Relaxed structures: C2/c Nb2O5(100) on P3121 GaPO4(0001)

3 cells of Nb2O5(100) on 4 of GaPO4(0001), with [010] along [1-210]; the film is strained by +0.8% and −0.5% in the plane and −0.1% along its normal. The learned potential PET-MAD placed the film on the substrate, for up to three pairs of terminations. DFT then relaxed up to 6 Å on each side of the interface, with the rest of the substrate held and the rest of the film rigid, and the same atoms of each slab alone.

The interface (24 Ga, 36 Nb, 186 O and 24 P atoms), relaxed in r2SCAN+rVV10:
270
Lattice="2.4212 4.1936 0 -14.527 8.3872 0 0 0 53.76" pbc="T T F"
O -1.464 2.099 6.839
O -8.727 6.293 6.839
O -3.895 6.525 7.092
O -11.158 10.719 7.092
O 0.728 1.826 8.121
P -0.837 1.949 8.137
O -6.536 6.019 8.121
P -8.1 6.142 8.137
Ga -5.223 7.281 8.107
Ga -12.487 11.475 8.107
O -1.665 5.71 8.207
O -8.928 9.904 8.207
P -3.115 5.874 8.298
P -10.378 10.068 8.298
O -3.901 4.631 8.763
O 1.206 4.619 8.779
O -11.164 8.825 8.763
O -6.058 8.813 8.779
O -1.217 2.87 9.323
O -8.481 7.063 9.323
O -3.678 7.025 9.4
O -10.942 11.219 9.4
Ga -0.253 4.249 10.017
Ga -7.517 8.442 10.017
Ga -5.021 4.179 10.108
Ga -12.284 8.373 10.108
O -6.046 5.518 10.791
O -1.23 5.543 10.791
O -13.31 9.712 10.791
O -8.493 9.737 10.791
O 0.737 3.635 11.495
O -6.526 7.829 11.495
O -4.097 3.656 11.589
O -11.36 7.85 11.589
P -3.514 2.301 11.978
P 1.329 2.301 11.978
P -10.777 6.495 11.978
P -5.935 6.495 11.978
O -2.047 2.497 12.371
O -9.31 6.691 12.371
O -4.468 6.691 12.371
O -11.732 10.884 12.371
O 0.598 1.702 13.184
O -6.666 5.895 13.184
O -1.823 5.895 13.184
O -9.087 10.089 13.184
Ga -1.096 1.898 13.817
Ga -8.36 6.092 13.817
Ga -3.517 6.092 13.817
Ga -10.781 10.286 13.817
O -4.194 4.527 14.45
O 0.649 4.527 14.45
O -11.457 8.72 14.45
O -6.615 8.72 14.45
O -1.139 3.021 15.263
O -8.403 7.215 15.263
O -3.56 7.215 15.263
O -10.824 11.409 15.263
P -5.078 4.194 15.655
P -0.236 4.194 15.655
P -12.342 8.387 15.655
P -7.499 8.387 15.655
O -5.982 5.366 16.048
O -1.139 5.366 16.048
O -13.245 9.559 16.048
O -8.403 9.559 16.048
O -4.194 3.86 16.861
O 0.649 3.86 16.861
O -11.457 8.054 16.861
O -6.615 8.054 16.861
Ga -3.517 2.295 17.494
Ga 1.325 2.295 17.494
Ga -10.781 6.489 17.494
Ga -5.938 6.489 17.494
O -1.823 2.492 18.127
O -9.087 6.685 18.127
O -4.245 6.685 18.127
O -11.508 10.879 18.127
O 0.374 1.696 18.94
O -6.889 5.89 18.94
O -2.047 5.89 18.94
O -9.31 10.083 18.94
P -1.093 1.893 19.333
P -8.356 6.086 19.333
P -3.514 6.086 19.333
P -10.777 10.28 19.333
O -4.077 4.718 19.725
O 0.765 4.718 19.725
O -11.341 8.911 19.725
O -6.498 8.911 19.725
O -1.246 2.825 20.538
O -8.51 7.019 20.538
O -3.667 7.018 20.538
O -10.931 11.212 20.538
Ga -5.072 4.194 21.171
Ga -0.229 4.194 21.171
Ga -12.335 8.387 21.171
Ga -7.493 8.387 21.171
O -6.089 5.562 21.804
O -1.246 5.562 21.804
O -13.352 9.756 21.804
O -8.51 9.756 21.804
O -4.077 3.67 22.617
O 0.765 3.67 22.617
O -11.341 7.863 22.617
O -6.498 7.863 22.617
P -3.516 2.3 23.008
P 1.307 2.295 23.023
P -10.843 6.472 23.035
P -5.966 6.466 23.042
O -2.049 2.441 23.435
O -11.763 10.972 23.414
O -9.373 6.516 23.511
O -4.546 6.767 23.531
O 0.542 1.643 24.172
O -6.754 5.789 24.177
O -1.861 5.899 24.177
O -9.232 10.141 24.223
Ga -8.447 5.53 24.749
Ga -1.153 1.653 24.826
Ga -3.462 6.23 24.935
Ga -10.831 10.666 24.955
O -4.16 4.609 25.306
O -11.806 9.257 25.5
O 0.769 4.248 25.575
O -6.399 8.171 25.73
O -8.575 6.818 26.174
O -1.1 2.726 26.294
O -3.125 7.17 26.512
O -10.627 11.626 26.498
P -0.306 3.977 26.658
P -4.822 4.407 26.69
O -1.28 5.174 26.655
P -7.552 7.918 26.744
O -8.352 9.247 26.734
P -12.109 8.611 26.845
O -5.7 5.496 27.137
O -10.759 8.117 27.395
Ga -10.005 6.521 27.483
O -3.643 4.015 27.663
Ga -1.637 6.364 27.94
O -12.69 9.542 27.892
O 0.283 3.794 28.044
O -7.288 7.433 28.133
O -2.722 2.029 29.237
O -9.853 6.163 29.239
O -2.708 7.017 29.339
O -7.425 4.645 29.44
O -0.232 0.949 29.524
O -12.398 7.399 29.465
Nb 0.576 4.35 29.979
Nb -12.896 9.158 29.956
Nb -7.934 6.421 30.102
Nb -3.215 3.657 30.243
Nb -4.364 7.243 30.236
O -1.471 4.155 30.309
O -4.211 5.237 30.258
Nb -9.227 10.004 30.331
O 1.349 2.74 30.369
O -8.577 8.238 30.363
O -10.985 9.456 30.39
O -6.211 6.789 30.571
O -13.283 8.734 31.848
O 0.632 5.016 31.854
O -8.475 5.909 31.856
O -3.606 3.03 31.968
O -4.003 7.806 31.967
O -8.872 10.672 32.018
O 0.416 2.671 33.236
O -1.745 4.523 33.267
O -4.41 5.453 33.275
O -6.56 7.31 33.278
O -9.238 8.261 33.264
O -11.406 10.124 33.266
Nb 0.045 4.648 33.585
Nb -8.483 6.667 33.627
Nb -13.346 9.461 33.58
Nb -3.615 3.871 33.69
Nb -4.805 7.411 33.692
Nb -9.679 10.233 33.724
O -0.345 0.225 34.436
O -2.423 2.214 34.47
O -5.191 3.021 34.493
O -7.261 5.006 34.466
O -10.009 5.82 34.48
O -12.106 7.817 34.473
O -0.275 3.776 35.56
O -3.044 4.577 35.56
O -5.118 6.572 35.56
O -7.887 7.373 35.56
O -9.96 9.367 35.56
O -12.729 10.168 35.56
Nb -1.808 2.902 36.374
Nb 1.777 3.536 36.38
Nb -6.651 5.698 36.374
Nb -3.065 6.332 36.38
Nb -11.493 8.494 36.374
Nb -7.907 9.127 36.38
O -1.037 1.335 36.77
O -3.732 2.271 36.762
O -5.88 4.13 36.77
O -8.574 5.066 36.762
O -10.722 6.926 36.77
O -13.416 7.862 36.762
O 1.02 3.186 38.1
O -1.871 3.737 38.098
O -3.823 5.981 38.1
O -6.713 6.532 38.098
O -8.665 8.777 38.1
O -11.556 9.328 38.098
O -2.241 1.401 39.427
O -4.388 3.264 39.436
O -7.084 4.197 39.427
O -9.231 6.06 39.436
O -11.926 6.992 39.427
O -14.073 8.855 39.436
Nb -2.634 3.394 39.816
Nb 0.951 4.028 39.821
Nb -7.476 6.19 39.816
Nb -3.892 6.824 39.821
Nb -12.319 8.986 39.816
Nb -8.734 9.619 39.821
O -0.581 3.155 40.638
O -2.654 5.151 40.637
O -5.424 5.951 40.638
O -7.496 7.947 40.637
O -10.266 8.747 40.638
O -12.339 10.742 40.637
O -0.861 0.52 41.72
O -2.934 2.515 41.72
O -5.703 3.316 41.72
O -7.777 5.311 41.72
O -10.546 6.112 41.72
O -12.619 8.107 41.72
Nb -0.869 2.288 42.531
Nb -5.712 5.084 42.531
Nb -2.047 5.834 42.527
Nb -10.554 7.879 42.531
Nb -6.89 8.63 42.527
Nb -11.732 11.426 42.527
O 0.876 2.397 42.932
O -1.271 4.266 42.935
O -3.966 5.193 42.932
O -6.114 7.062 42.935
O -8.809 7.988 42.932
O -10.956 9.858 42.935
O -1.596 1.923 44.267
O -6.438 4.719 44.267
O -2.097 6.643 44.264
O -11.281 7.514 44.267
O -6.94 9.439 44.264
O -11.782 12.235 44.264
Nb -1.398 2.465 46.059
O 0.531 3.026 46.057
O -1.982 4.258 46.057
Nb -6.24 5.26 46.059
O -4.311 5.822 46.057
Nb -2.473 6.198 46.055
O -6.825 7.053 46.057
Nb -11.083 8.056 46.059
O -9.153 8.617 46.057
Nb -7.315 8.994 46.055
O -11.667 9.849 46.057
Nb -12.157 11.79 46.055
O -0.465 0.859 46.858
O -3.032 2.017 46.861
O -5.308 3.655 46.858
O -7.874 4.813 46.861
O -10.15 6.451 46.858
O -12.717 7.608 46.861

The strained slab of C2/c Nb2O5(100) alone (36 Nb and 90 O atoms), relaxed in r2SCAN+rVV10:
126
Lattice="2.4212 4.1936 0 -14.527 8.3872 0 0 0 30.72" pbc="T T F"
O -0.203 0.748 6.605
O -2.781 1.876 6.606
O -5.046 3.545 6.605
O -7.623 4.672 6.606
O -9.888 6.34 6.605
O -12.466 7.468 6.606
O 1.189 2.676 7.439
Nb -3.165 3.517 7.402
O -1.333 3.899 7.44
Nb 0.604 4.455 7.4
O -3.654 5.472 7.44
Nb -8.008 6.313 7.402
O -6.175 6.695 7.44
Nb -4.238 7.251 7.4
O -8.495 8.268 7.44
Nb -12.85 9.109 7.402
O -11.017 9.491 7.44
Nb -9.08 10.047 7.4
O -3.558 3.065 9.197
O 0.801 5.021 9.195
O -8.4 5.861 9.197
O -4.041 7.817 9.195
O -13.242 8.656 9.197
O -8.884 10.613 9.195
O 0.477 2.666 10.525
O -1.679 4.522 10.526
O -4.365 5.462 10.525
O -6.521 7.318 10.526
O -9.207 8.257 10.525
O -11.364 10.114 10.526
Nb -3.592 3.881 10.922
Nb 0.076 4.64 10.919
Nb -8.435 6.677 10.922
Nb -4.766 7.436 10.919
Nb -13.277 9.473 10.922
Nb -9.608 10.232 10.919
O -0.292 0.227 11.738
O -2.37 2.215 11.737
O -5.135 3.023 11.739
O -7.212 5.011 11.737
O -9.977 5.819 11.739
O -12.054 7.806 11.737
O -0.226 3.778 12.822
O -2.995 4.579 12.823
O -5.068 6.574 12.822
O -7.837 7.375 12.823
O -9.911 9.37 12.822
O -12.68 10.171 12.823
Nb -1.759 2.905 13.636
Nb 1.827 3.538 13.643
Nb -6.601 5.701 13.636
Nb -3.016 6.334 13.643
Nb -11.444 8.496 13.636
Nb -7.858 9.13 13.643
O -0.988 1.337 14.032
O -3.682 2.273 14.025
O -5.83 4.133 14.032
O -8.525 5.069 14.025
O -10.672 6.928 14.032
O -13.367 7.864 14.025
O 1.069 3.188 15.363
O -1.822 3.739 15.361
O -3.773 5.984 15.363
O -6.664 6.535 15.361
O -8.616 8.78 15.363
O -11.506 9.331 15.361
O -2.192 1.404 16.689
O -4.339 3.266 16.699
O -7.034 4.199 16.689
O -9.181 6.062 16.699
O -11.877 6.995 16.689
O -14.024 8.858 16.699
Nb -2.584 3.397 17.078
Nb 1 4.03 17.083
Nb -7.427 6.192 17.078
Nb -3.842 6.826 17.083
Nb -12.269 8.988 17.078
Nb -8.685 9.622 17.083
O -0.532 3.158 17.901
O -2.605 5.154 17.9
O -5.374 5.954 17.901
O -7.447 7.949 17.9
O -10.217 8.749 17.901
O -12.289 10.745 17.9
O -0.812 0.523 18.983
O -2.885 2.518 18.983
O -5.654 3.319 18.983
O -7.727 5.314 18.983
O -10.496 6.114 18.983
O -12.569 8.109 18.983
Nb -0.82 2.291 19.794
Nb -5.662 5.086 19.794
Nb -1.998 5.837 19.79
Nb -10.504 7.882 19.794
Nb -6.84 8.632 19.79
Nb -11.683 11.428 19.79
O 0.925 2.399 20.195
O -1.222 4.269 20.198
O -3.917 5.195 20.195
O -6.064 7.065 20.198
O -8.759 7.991 20.195
O -10.907 9.86 20.198
O -1.547 1.925 21.529
O -6.389 4.721 21.529
O -2.048 6.646 21.527
O -11.231 7.517 21.529
O -6.89 9.441 21.527
O -11.733 12.237 21.527
Nb -1.349 2.467 23.321
O 0.581 3.028 23.319
O -1.933 4.26 23.32
Nb -6.191 5.263 23.321
O -4.261 5.824 23.319
Nb -2.423 6.201 23.318
O -6.775 7.056 23.32
Nb -11.033 8.059 23.321
O -9.104 8.62 23.319
Nb -7.266 8.996 23.318
O -11.618 9.851 23.32
Nb -12.108 11.792 23.318
O -0.416 0.862 24.12
O -2.983 2.019 24.123
O -5.258 3.657 24.12
O -7.825 4.815 24.123
O -10.101 6.453 24.12
O -12.667 7.611 24.123
